Relaxed structures from a DFT study of these cases:
- MoCl5 adsorbed on a full inhibitor layer of butanal (bound by butanal → C4H7O* + ½ H2; 5.6 per nm²) on bare TiN(100)
- the reaction MoCl5 → MoCl4* + Cl* at a full inhibitor layer of butanal (bound by butanal → C4H7O* + ½ H2; 5.6 per nm²) on bare TiN(100)
- the reaction [C4H7O]* + MoCl5 → Cl* + [C4H7O]MoCl4* at a full inhibitor layer of butanal (bound by butanal → C4H7O* + ½ H2; 5.6 per nm²) on bare TiN(100)
- MoCl5 adsorbed on a full inhibitor layer of butanal (bound by butanal → C4H7O* + ½ H2; 5.6 per nm²), less one molecule per cell, on bare TiN(100)
- the reaction MoCl5 → MoCl4* + Cl* at a full inhibitor layer of butanal (bound by butanal → C4H7O* + ½ H2; 5.6 per nm²), less one molecule per cell, on bare TiN(100)
- the reaction [C4H7O]* + MoCl5 → Cl* + [C4H7O]MoCl4* at a full inhibitor layer of butanal (bound by butanal → C4H7O* + ½ H2; 5.6 per nm²), less one molecule per cell, on bare TiN(100)

They can include metastable forms and reference structures, such as a clean host or a free molecule. Learned potentials proposed many of the starting structures, and made any amorphous part.

A slab (C36Cl5H63MoN80O9Ti80, net moment 0.7 μB), relaxed in r2SCAN+rVV10 with the first 80 atoms held:
274
Lattice="13.3585 0 0 0 13.3585 0 0 0 27.5" pbc="T T F"
N 0 0 6
N 6.679 0 6
Ti 4.676 0.668 6
Ti 11.355 0.668 6
N 2.672 1.336 6
N 9.351 1.336 6
Ti 0.668 2.004 6
Ti 7.347 2.004 6
N 5.343 2.672 6
N 12.023 2.672 6
Ti 3.34 3.34 6
Ti 10.019 3.34 6
N 1.336 4.008 6
N 8.015 4.008 6
Ti 6.011 4.676 6
Ti 12.691 4.676 6
N 4.008 5.343 6
N 10.687 5.343 6
Ti 2.004 6.011 6
Ti 8.683 6.011 6
N 0 6.679 6
N 6.679 6.679 6
Ti 4.676 7.347 6
Ti 11.355 7.347 6
N 2.672 8.015 6
N 9.351 8.015 6
Ti 0.668 8.683 6
Ti 7.347 8.683 6
N 5.343 9.351 6
N 12.023 9.351 6
Ti 3.34 10.019 6
Ti 10.019 10.019 6
N 1.336 10.687 6
N 8.015 10.687 6
Ti 6.011 11.355 6
Ti 12.691 11.355 6
N 4.008 12.023 6
N 10.687 12.023 6
Ti 2.004 12.691 6
Ti 8.683 12.691 6
Ti 0 0 8.112
Ti 6.679 0 8.112
N 4.676 0.668 8.112
N 11.355 0.668 8.112
Ti 2.672 1.336 8.112
Ti 9.351 1.336 8.112
N 0.668 2.004 8.112
N 7.347 2.004 8.112
Ti 5.343 2.672 8.112
Ti 12.023 2.672 8.112
N 3.34 3.34 8.112
N 10.019 3.34 8.112
Ti 1.336 4.008 8.112
Ti 8.015 4.008 8.112
N 6.011 4.676 8.112
N 12.691 4.676 8.112
Ti 4.008 5.343 8.112
Ti 10.687 5.343 8.112
N 2.004 6.011 8.112
N 8.683 6.011 8.112
Ti 0 6.679 8.112
Ti 6.679 6.679 8.112
N 4.676 7.347 8.112
N 11.355 7.347 8.112
Ti 2.672 8.015 8.112
Ti 9.351 8.015 8.112
N 0.668 8.683 8.112
N 7.347 8.683 8.112
Ti 5.343 9.351 8.112
Ti 12.023 9.351 8.112
N 3.34 10.019 8.112
N 10.019 10.019 8.112
Ti 1.336 10.687 8.112
Ti 8.015 10.687 8.112
N 6.011 11.355 8.112
N 12.691 11.355 8.112
Ti 4.008 12.023 8.112
Ti 10.687 12.023 8.112
N 2.004 12.691 8.112
N 8.683 12.691 8.112
Ti 4.665 0.634 10.217
Ti 11.37 0.668 10.229
N 2.677 1.341 10.235
Ti 0.671 1.985 10.217
Ti 7.373 2.022 10.21
N 5.339 2.663 10.24
N 12.022 2.673 10.232
Ti 3.326 3.381 10.215
Ti 10.005 3.36 10.214
Ti 6.005 4.674 10.225
Ti 12.693 4.682 10.217
Ti 2.036 5.995 10.221
Ti 8.712 6.008 10.224
N 0.003 6.681 10.249
Ti 4.653 7.34 10.228
Ti 11.328 7.359 10.227
Ti 0.657 8.683 10.228
Ti 7.359 8.714 10.231
Ti 3.373 10.032 10.221
Ti 10.018 9.993 10.236
N 1.338 10.681 10.232
Ti 6.007 11.331 10.223
Ti 12.681 11.361 10.225
N 10.681 12.019 10.242
Ti 1.99 12.687 10.222
Ti 8.675 12.668 10.223
N 6.68 13.357 10.236
N 9.36 1.332 10.252
N 1.331 4.004 10.261
N 8.012 4.017 10.266
N 4.015 5.344 10.266
N 10.695 5.349 10.26
N 6.685 6.686 10.254
N 2.665 8.019 10.255
N 9.343 8.013 10.274
N 5.347 9.341 10.276
N 12.021 9.352 10.267
N 8.015 10.688 10.269
N 4.008 12.024 10.261
N -0.001 13.354 10.254
Ti 6.675 0 12.21
Ti 2.665 1.334 12.216
Ti 5.358 2.67 12.224
Ti 12.044 2.658 12.215
Ti 0.013 6.681 12.227
Ti 6.66 6.665 12.228
N 3.319 10.048 12.249
Ti 1.325 10.694 12.21
Ti 10.69 12.048 12.225
N 4.678 0.684 12.334
Ti 9.335 1.344 12.317
N 0.667 1.981 12.287
N 7.33 1.988 12.284
N 3.339 3.32 12.307
N 10.051 3.342 12.268
N 6.031 4.664 12.337
N 12.705 4.675 12.266
N 2.003 6.012 12.346
N 8.671 5.995 12.305
N 4.676 7.321 12.29
N 11.378 7.346 12.309
Ti 2.679 8.002 12.335
N 0.676 8.686 12.332
N 7.314 8.679 12.321
N 10.012 10.038 12.3
N 6.007 11.363 12.319
N 12.692 11.367 12.313
N 2 12.694 12.308
N 8.687 12.711 12.324
N 11.354 0.675 12.353
Ti 1.332 4.01 12.454
Ti 8.017 4.015 12.458
Ti 10.717 5.328 12.544
Ti 5.348 9.35 12.495
Ti 0.007 -0.001 12.625
Ti 4.003 5.324 12.582
Ti 9.341 8.013 12.571
Ti 12.03 9.348 12.557
Ti 8.017 10.707 12.585
Ti 4.003 12.046 12.57
O 8.253 3.67 14.336
O 9.215 7.979 14.34
O 4.884 9.218 14.328
O 0.046 0.029 14.429
O 4.167 5.17 14.387
O 10.908 5.309 14.353
O 11.984 9.46 14.365
O 7.939 10.826 14.392
O 3.905 12.094 14.385
H 7.862 1.051 14.732
C 9.108 2.753 14.738
Cl 1.128 3.869 14.738
C 3.611 9.106 14.677
C 8.88 1.412 14.84
H 5.854 1.729 14.82
C 2.902 7.959 14.849
H 3.106 10.057 14.843
H 3.441 7.021 14.869
H 0.834 8.608 14.916
H 10.098 3.138 15.01
H 12.136 6.736 15.177
H 9.757 12.858 15.238
C 4.885 4.515 15.337
H 11.702 11.265 15.306
H 6.168 11.37 15.273
H 10.871 0.856 15.386
H 3.65 2.734 15.379
H 5.927 4.844 15.397
C 11.528 5.857 15.407
H 8.629 5.743 15.468
H 1.141 6.986 15.524
C 1.537 8.007 15.499
C 11.716 10.182 15.458
C 7.204 11.095 15.481
H 2.729 13.346 15.523
C 9.845 0.537 15.584
H 13.182 1.664 15.643
C 8.808 7.81 15.606
C 3.335 12.437 15.551
C 13.285 0.581 15.65
C 4.596 3.158 15.719
C 5.775 2.211 15.817
H 6.681 2.811 15.913
C 8.535 6.607 16.12
H 8.757 8.732 16.172
H 6.587 0.424 16.672
C 11.358 5.43 16.662
H 11.549 8.549 16.733
C 11.509 9.632 16.659
H 4.109 10.85 16.684
C 7.675 10.984 16.728
C 3.487 11.743 16.687
H 0.095 12.151 16.702
H 10.708 4.573 16.827
C 13.298 13.225 16.78
H 4.84 0.562 16.868
C 5.77 1.12 16.87
C 1.607 8.576 16.919
H 1.847 9.641 16.878
H 8.717 10.703 16.86
C 9.571 0.596 17.087
H 8.57 0.23 17.309
Cl 4.837 6.739 17.297
H 9.641 1.625 17.446
Mo 4.098 4.44 17.367
H 0.648 8.474 17.428
C 8.198 6.356 17.547
H 2.373 8.07 17.504
H 11.913 2.192 17.607
Cl 2.006 5.289 17.638
H 7.253 5.809 17.596
H 12.776 6.709 17.603
H 11.155 11.473 17.648
H 10.285 13.349 17.645
H 6.048 11.893 17.749
H 0.288 2.514 17.782
H 2.408 13.144 17.834
H 5.903 1.542 17.866
C 11.876 6.145 17.866
C 11.235 10.411 17.898
C 6.812 11.137 17.94
H 8.945 5.662 17.956
C 2.836 12.151 17.966
C 13.1 0.448 18.14
Cl 3.06 2.387 18.128
H 7.327 8.261 18.055
H 6.26 10.201 18.1
C 12.809 1.938 18.18
H 11.123 6.89 18.167
H 2.001 11.468 18.174
H 10.26 10.116 18.305
C 8.098 7.587 18.43
H 9.045 8.134 18.468
H 12.293 13.252 18.638
H 13.268 10.549 18.659
H 0.628 0.242 18.752
H 12.953 4.538 18.842
Cl 5.712 4.107 18.919
C 12.287 10.204 18.989
C 12.151 5.24 19.059
H 8.133 12.399 19.13
H 4.546 12.896 19.084
H 12.648 2.259 19.209
H 12.378 9.146 19.248
C 7.573 11.466 19.218
C 3.757 12.151 19.185
H 11.257 4.67 19.325
H 4.216 11.172 19.337
H 7.827 7.305 19.448
H 8.282 10.671 19.463
H 12.445 5.828 19.93
H 12.018 10.75 19.895
H 6.886 11.566 20.059
H 3.186 12.399 20.081

A slab (C36Cl5H63MoN80O9Ti80, net moment 2.2 μB), relaxed in r2SCAN+rVV10 with the first 80 atoms held:
274
Lattice="13.3585 0 0 0 13.3585 0 0 0 27.5" pbc="T T F"
N 0 0 6
N 6.679 0 6
Ti 4.676 0.668 6
Ti 11.355 0.668 6
N 2.672 1.336 6
N 9.351 1.336 6
Ti 0.668 2.004 6
Ti 7.347 2.004 6
N 5.343 2.672 6
N 12.023 2.672 6
Ti 3.34 3.34 6
Ti 10.019 3.34 6
N 1.336 4.008 6
N 8.015 4.008 6
Ti 6.011 4.676 6
Ti 12.691 4.676 6
N 4.008 5.343 6
N 10.687 5.343 6
Ti 2.004 6.011 6
Ti 8.683 6.011 6
N 0 6.679 6
N 6.679 6.679 6
Ti 4.676 7.347 6
Ti 11.355 7.347 6
N 2.672 8.015 6
N 9.351 8.015 6
Ti 0.668 8.683 6
Ti 7.347 8.683 6
N 5.343 9.351 6
N 12.023 9.351 6
Ti 3.34 10.019 6
Ti 10.019 10.019 6
N 1.336 10.687 6
N 8.015 10.687 6
Ti 6.011 11.355 6
Ti 12.691 11.355 6
N 4.008 12.023 6
N 10.687 12.023 6
Ti 2.004 12.691 6
Ti 8.683 12.691 6
Ti 0 0 8.112
Ti 6.679 0 8.112
N 4.676 0.668 8.112
N 11.355 0.668 8.112
Ti 2.672 1.336 8.112
Ti 9.351 1.336 8.112
N 0.668 2.004 8.112
N 7.347 2.004 8.112
Ti 5.343 2.672 8.112
Ti 12.023 2.672 8.112
N 3.34 3.34 8.112
N 10.019 3.34 8.112
Ti 1.336 4.008 8.112
Ti 8.015 4.008 8.112
N 6.011 4.676 8.112
N 12.691 4.676 8.112
Ti 4.008 5.343 8.112
Ti 10.687 5.343 8.112
N 2.004 6.011 8.112
N 8.683 6.011 8.112
Ti 0 6.679 8.112
Ti 6.679 6.679 8.112
N 4.676 7.347 8.112
N 11.355 7.347 8.112
Ti 2.672 8.015 8.112
Ti 9.351 8.015 8.112
N 0.668 8.683 8.112
N 7.347 8.683 8.112
Ti 5.343 9.351 8.112
Ti 12.023 9.351 8.112
N 3.34 10.019 8.112
N 10.019 10.019 8.112
Ti 1.336 10.687 8.112
Ti 8.015 10.687 8.112
N 6.011 11.355 8.112
N 12.691 11.355 8.112
Ti 4.008 12.023 8.112
Ti 10.687 12.023 8.112
N 2.004 12.691 8.112
N 8.683 12.691 8.112
Ti 4.67 0.651 10.222
Ti 11.372 0.663 10.229
N 2.674 1.34 10.232
N 9.356 1.332 10.248
Ti 0.669 1.993 10.225
Ti 7.356 2.023 10.216
N 5.337 2.667 10.247
N 12.021 2.672 10.231
Ti 3.332 3.366 10.213
Ti 10.007 3.356 10.214
Ti 6.016 4.67 10.238
Ti 12.686 4.684 10.216
Ti 2.027 5.999 10.224
Ti 8.701 6.002 10.231
N 0.003 6.683 10.239
Ti 4.675 7.344 10.231
Ti 11.337 7.36 10.226
Ti 0.651 8.689 10.225
Ti 7.351 8.707 10.24
Ti 3.373 10.028 10.22
Ti 10.027 10.002 10.227
N 1.34 10.682 10.232
Ti 6.004 11.33 10.222
Ti 12.684 11.359 10.223
N 10.683 12.02 10.238
Ti 1.992 12.689 10.219
Ti 8.677 12.671 10.221
N 6.679 13.356 10.235
N 1.329 4.007 10.261
N 8.014 4.01 10.267
N 4.017 5.345 10.269
N 10.692 5.35 10.26
N 6.689 6.683 10.27
N 2.669 8.018 10.251
N 9.344 8.013 10.272
N 5.348 9.341 10.28
N 12.023 9.353 10.267
N 8.016 10.687 10.269
N 4.008 12.025 10.261
N 0.001 13.356 10.258
Ti 6.672 0.003 12.209
Ti 2.662 1.336 12.213
Ti 12.039 2.661 12.212
Ti 0.009 6.689 12.222
Ti 1.329 10.689 12.209
Ti 10.693 12.038 12.226
N 4.673 0.677 12.323
Ti 9.343 1.331 12.309
N 0.666 1.993 12.327
N 7.326 1.979 12.299
Ti 5.341 2.673 12.301
N 3.313 3.326 12.265
N 10.051 3.335 12.267
N 6.051 4.67 12.314
N 12.692 4.679 12.27
N 2.008 6.021 12.337
N 8.687 5.983 12.287
Ti 6.678 6.668 12.304
N 4.679 7.319 12.303
N 11.37 7.357 12.313
Ti 2.681 7.999 12.312
N 0.677 8.692 12.331
N 7.323 8.698 12.302
N 3.323 10.041 12.261
N 10.024 10.035 12.301
N 6.004 11.361 12.317
N 12.697 11.363 12.316
N 2.002 12.691 12.302
N 8.686 12.708 12.316
N 11.356 0.672 12.351
Ti 1.331 4.023 12.443
Ti 8.029 3.987 12.449
Ti 3.997 5.334 12.464
Ti 9.378 8.021 12.463
Ti 5.335 9.349 12.495
Ti 4.002 12.045 12.55
Ti 10.707 5.334 12.552
Ti 12.031 9.357 12.597
Ti 8.011 10.704 12.553
Ti 0.005 13.348 12.583
O 4.214 4.956 14.32
O 9.105 7.942 14.304
O 0.08 0 14.428
O 8.261 3.602 14.357
O 10.805 5.341 14.354
O 4.883 9.164 14.363
O 11.966 9.384 14.398
O 7.952 10.832 14.37
O 3.932 12.093 14.369
H 7.98 0.952 14.721
C 9.152 2.712 14.741
C 3.616 9.037 14.718
C 8.981 1.359 14.827
H 3.576 2.411 14.831
C 4.987 3.974 14.75
Cl 1.16 4.142 14.773
H 0.794 7.4 14.771
C 4.628 2.676 14.93
H 7.714 5.723 14.891
H 3.375 6.923 14.867
C 2.887 7.893 14.873
H 3.098 9.982 14.894
H 10.133 3.125 15.009
H 6.013 4.255 14.999
C 7.97 7.816 14.969
H 13.352 1.934 15.121
H 9.912 12.814 15.124
H 5.52 0.742 15.155
H 11.01 0.825 15.247
C 7.275 6.675 15.183
C 0.068 0.89 15.43
C 1.482 7.975 15.41
H 7.585 8.745 15.386
H 1.128 9.011 15.356
H 6.464 11.822 15.383
C 10.004 0.485 15.496
H 6.57 2.112 15.535
C 7.379 11.235 15.505
C 5.553 1.73 15.634
C 11.197 5.602 15.603
C 3.472 12.352 15.595
H 12.252 5.863 15.709
C 11.54 9.298 15.661
H 2.713 13.136 15.655
H 5.275 6.212 15.867
H 11.061 8.349 15.908
C 6.19 6.687 16.221
H 12.159 11.207 16.249
H 5.927 7.726 16.441
H 9.339 5.248 16.478
H 4.627 10.902 16.55
C 11.679 10.28 16.559
C 0.14 0.583 16.731
C 10.373 5.53 16.654
H 8.759 10.293 16.739
C 7.859 10.903 16.71
C 3.889 11.69 16.681
H 1.515 6.363 16.847
C 1.336 7.439 16.83
C 9.838 0.483 17.016
H 0.243 12.9 17.03
C 5.229 1.573 17.121
H 0.325 7.624 17.202
H 8.836 0.152 17.297
H 4.188 1.286 17.274
H 0.004 2.616 17.33
H 6.907 4.938 17.306
H 9.988 1.49 17.412
C 6.664 5.988 17.499
H 2.044 7.921 17.508
H 10.565 13.175 17.485
H 5.86 0.803 17.571
H 5.4 2.513 17.649
Cl 3.327 4.479 17.591
C 0.02 1.626 17.798
H 6.392 11.965 17.82
H 7.563 6.471 17.891
C 11.207 10.152 17.97
H 1.81 10.408 17.958
C 7.203 11.255 18.001
C 3.351 11.928 18.048
H 2.66 12.773 18.024
C 10.793 5.809 18.056
H 11.838 6.133 18.074
H 10.698 9.19 18.094
H 5.899 9.519 18.122
H 10.458 10.926 18.178
H 12.411 1.507 18.303
H 5.896 6.018 18.272
H 2.102 1.744 18.418
H 10.198 6.642 18.454
H 11.243 3.772 18.646
H 3.334 9.837 18.637
C 2.649 10.687 18.599
C 6.661 10.018 18.724
H 7.921 11.759 18.659
H 4.165 12.211 18.728
C 1.119 1.566 18.857
H 9.567 4.25 18.942
H 7.458 9.293 18.907
H 13.069 9.484 18.87
H 12.854 11.234 18.886
C 10.604 4.596 18.969
C 12.333 10.28 18.996
H 1.139 0.591 19.35
H 0.95 2.319 19.63
H 2.268 10.855 19.608
Mo 2.859 5.179 19.666
H 6.218 10.282 19.687
H 10.854 4.836 20.004
Cl 0.638 5.42 19.975
H 11.943 10.227 20.014
Cl 3.773 7.201 20.063
Cl 3.747 3.611 21.014

A slab (C36H63N80O9Ti80), relaxed in r2SCAN+rVV10 with the first 80 atoms held:
268
Lattice="13.3585 0 0 0 13.3585 0 0 0 27.5" pbc="T T F"
N 0 0 6
N 6.679 0 6
Ti 4.676 0.668 6
Ti 11.355 0.668 6
N 2.672 1.336 6
N 9.351 1.336 6
Ti 0.668 2.004 6
Ti 7.347 2.004 6
N 5.343 2.672 6
N 12.023 2.672 6
Ti 3.34 3.34 6
Ti 10.019 3.34 6
N 1.336 4.008 6
N 8.015 4.008 6
Ti 6.011 4.676 6
Ti 12.691 4.676 6
N 4.008 5.343 6
N 10.687 5.343 6
Ti 2.004 6.011 6
Ti 8.683 6.011 6
N 0 6.679 6
N 6.679 6.679 6
Ti 4.676 7.347 6
Ti 11.355 7.347 6
N 2.672 8.015 6
N 9.351 8.015 6
Ti 0.668 8.683 6
Ti 7.347 8.683 6
N 5.343 9.351 6
N 12.023 9.351 6
Ti 3.34 10.019 6
Ti 10.019 10.019 6
N 1.336 10.687 6
N 8.015 10.687 6
Ti 6.011 11.355 6
Ti 12.691 11.355 6
N 4.008 12.023 6
N 10.687 12.023 6
Ti 2.004 12.691 6
Ti 8.683 12.691 6
Ti 0 0 8.112
Ti 6.679 0 8.112
N 4.676 0.668 8.112
N 11.355 0.668 8.112
Ti 2.672 1.336 8.112
Ti 9.351 1.336 8.112
N 0.668 2.004 8.112
N 7.347 2.004 8.112
Ti 5.343 2.672 8.112
Ti 12.023 2.672 8.112
N 3.34 3.34 8.112
N 10.019 3.34 8.112
Ti 1.336 4.008 8.112
Ti 8.015 4.008 8.112
N 6.011 4.676 8.112
N 12.691 4.676 8.112
Ti 4.008 5.343 8.112
Ti 10.687 5.343 8.112
N 2.004 6.011 8.112
N 8.683 6.011 8.112
Ti 0 6.679 8.112
Ti 6.679 6.679 8.112
N 4.676 7.347 8.112
N 11.355 7.347 8.112
Ti 2.672 8.015 8.112
Ti 9.351 8.015 8.112
N 0.668 8.683 8.112
N 7.347 8.683 8.112
Ti 5.343 9.351 8.112
Ti 12.023 9.351 8.112
N 3.34 10.019 8.112
N 10.019 10.019 8.112
Ti 1.336 10.687 8.112
Ti 8.015 10.687 8.112
N 6.011 11.355 8.112
N 12.691 11.355 8.112
Ti 4.008 12.023 8.112
Ti 10.687 12.023 8.112
N 2.004 12.691 8.112
N 8.683 12.691 8.112
Ti 4.671 0.646 10.219
Ti 11.364 0.668 10.228
N 2.674 1.337 10.224
N 9.352 1.333 10.249
Ti 0.661 1.97 10.211
Ti 7.352 2.024 10.217
N 5.344 2.665 10.243
N 12.02 2.675 10.228
Ti 3.362 3.356 10.197
Ti 10.003 3.352 10.215
N 1.33 4.007 10.233
Ti 6.014 4.673 10.243
Ti 12.66 4.694 10.21
Ti 2.036 6.024 10.231
Ti 8.705 6.002 10.232
N 0.002 6.682 10.24
Ti 4.675 7.344 10.234
Ti 11.338 7.363 10.231
Ti 0.648 8.688 10.227
Ti 7.351 8.706 10.241
Ti 3.37 10.02 10.227
Ti 10.028 10 10.229
N 1.339 10.681 10.235
Ti 6.003 11.33 10.221
Ti 12.685 11.363 10.225
N 10.683 12.021 10.24
Ti 2 12.683 10.216
Ti 8.678 12.672 10.222
N 6.68 13.355 10.236
N 8.011 4.011 10.27
N 4.017 5.345 10.265
N 10.689 5.351 10.266
N 6.69 6.683 10.271
N 2.67 8.023 10.251
N 9.343 8.014 10.274
N 5.348 9.341 10.28
N 12.024 9.354 10.272
N 8.017 10.687 10.271
N 4.008 12.022 10.263
N 0 13.352 10.264
Ti 6.672 0.003 12.209
Ti 2.668 1.33 12.202
Ti 12.039 2.668 12.208
Ti 1.346 4.016 12.206
Ti 0.009 6.684 12.224
Ti 1.328 10.692 12.214
Ti 10.695 12.04 12.228
N 4.673 0.674 12.323
N 11.353 0.678 12.347
Ti 9.34 1.334 12.31
N 0.676 2.016 12.328
N 7.325 1.978 12.298
Ti 5.33 2.673 12.298
N 3.311 3.316 12.257
N 10.048 3.338 12.276
N 6.037 4.671 12.339
N 12.716 4.669 12.326
N 8.68 5.986 12.291
Ti 6.676 6.667 12.302
N 4.681 7.316 12.306
N 11.37 7.354 12.324
Ti 2.679 7.991 12.32
N 0.677 8.688 12.343
N 7.324 8.698 12.305
N 3.321 10.041 12.268
N 10.027 10.034 12.306
N 6.004 11.363 12.32
N 12.698 11.371 12.328
N 2.001 12.692 12.306
N 8.686 12.709 12.317
Ti 3.992 5.325 12.443
N 1.996 6.002 12.373
Ti 0.006 0.008 12.535
Ti 8.016 3.989 12.451
Ti 10.695 5.327 12.526
Ti 9.376 8.022 12.467
Ti 5.337 9.356 12.485
Ti 8.014 10.703 12.541
Ti 3.999 12.045 12.547
Ti 12.035 9.361 12.594
O 4.068 4.91 14.343
O 9.113 7.952 14.313
O 0.086 0.159 14.411
O 8.222 3.594 14.364
O 10.749 5.348 14.36
O 4.899 9.207 14.363
O 11.991 9.432 14.408
O 7.967 10.835 14.367
O 3.92 12.103 14.377
C 9.127 2.715 14.736
C 3.646 9.029 14.738
H 7.974 0.941 14.765
C 8.971 1.362 14.842
H 13.164 2.169 14.773
H 3.535 2.328 14.838
C 4.88 3.958 14.769
H 3.555 6.92 14.775
H 7.782 5.719 14.947
H 0.952 7.154 14.853
C 2.989 7.841 14.854
C 4.571 2.648 14.954
H 10.111 3.141 14.97
H 5.902 4.27 15.002
C 7.986 7.819 14.993
H 3.098 9.945 14.969
H 11.019 0.79 15.111
C 0.048 1.2 15.237
C 7.324 6.665 15.229
H 9.876 12.819 15.215
H 5.522 0.748 15.268
H 11.935 6.715 15.324
H 6.401 11.774 15.305
H 7.587 8.751 15.394
C 10.034 0.511 15.487
C 11.15 5.967 15.466
C 1.631 7.742 15.491
C 7.362 11.276 15.468
H 6.517 2.164 15.625
H 1.171 8.733 15.577
C 11.495 9.496 15.644
C 3.402 12.343 15.582
H 2.599 13.085 15.609
C 5.509 1.753 15.707
H 5.288 6.224 15.785
H 10.758 8.724 15.867
C 6.191 6.659 16.214
H 12.566 11.185 16.283
H 5.936 7.694 16.463
C 0.27 1.172 16.558
C 11.846 10.413 16.553
H 4.608 10.967 16.576
C 10.632 5.738 16.68
C 7.865 11.082 16.693
C 3.821 11.711 16.686
H 13.127 3.22 16.818
H 9.828 5.01 16.771
H 2.146 6.059 16.759
H 8.81 10.549 16.77
C 1.704 7.055 16.855
H 0.514 0.222 17.03
C 10.034 0.645 17.01
C 5.127 1.65 17.185
H 2.243 3.07 17.18
H 6.841 4.856 17.244
H 4.121 1.246 17.304
H 10.206 1.686 17.296
H 0.71 6.946 17.294
H 9.076 0.33 17.43
C 0.191 2.398 17.408
H 10.827 0.038 17.451
C 6.563 5.888 17.482
H 2.325 7.632 17.543
H 11.778 7.252 17.631
H 5.819 0.996 17.72
H 5.154 2.638 17.651
H 6.319 12.118 17.716
C 11.082 6.453 17.909
C 11.288 10.403 17.94
C 1.544 2.822 17.982
H 7.418 6.35 17.981
H 10.602 9.556 18.044
H 1.89 10.213 17.963
C 7.171 11.474 17.953
C 3.244 11.907 18.045
H 2.462 12.672 18.01
H 10.689 11.306 18.113
H 12.849 2.229 18.234
H 5.728 5.856 18.186
H 5.988 9.665 18.157
H 10.22 6.947 18.378
H 12.641 5.076 18.519
H 1.991 2.017 18.572
H 1.443 3.695 18.63
C 2.684 10.598 18.606
H 7.845 12.064 18.587
H 3.468 9.838 18.657
C 6.696 10.253 18.746
H 4.015 12.285 18.729
C 11.74 5.529 18.936
H 12.962 9.412 18.908
H 13.058 11.171 18.935
H 7.536 9.6 18.994
C 12.372 10.325 19.015
H 11.064 4.72 19.222
H 2.277 10.731 19.61
H 6.209 10.547 19.679
H 12.015 6.075 19.841
H 11.937 10.338 20.017
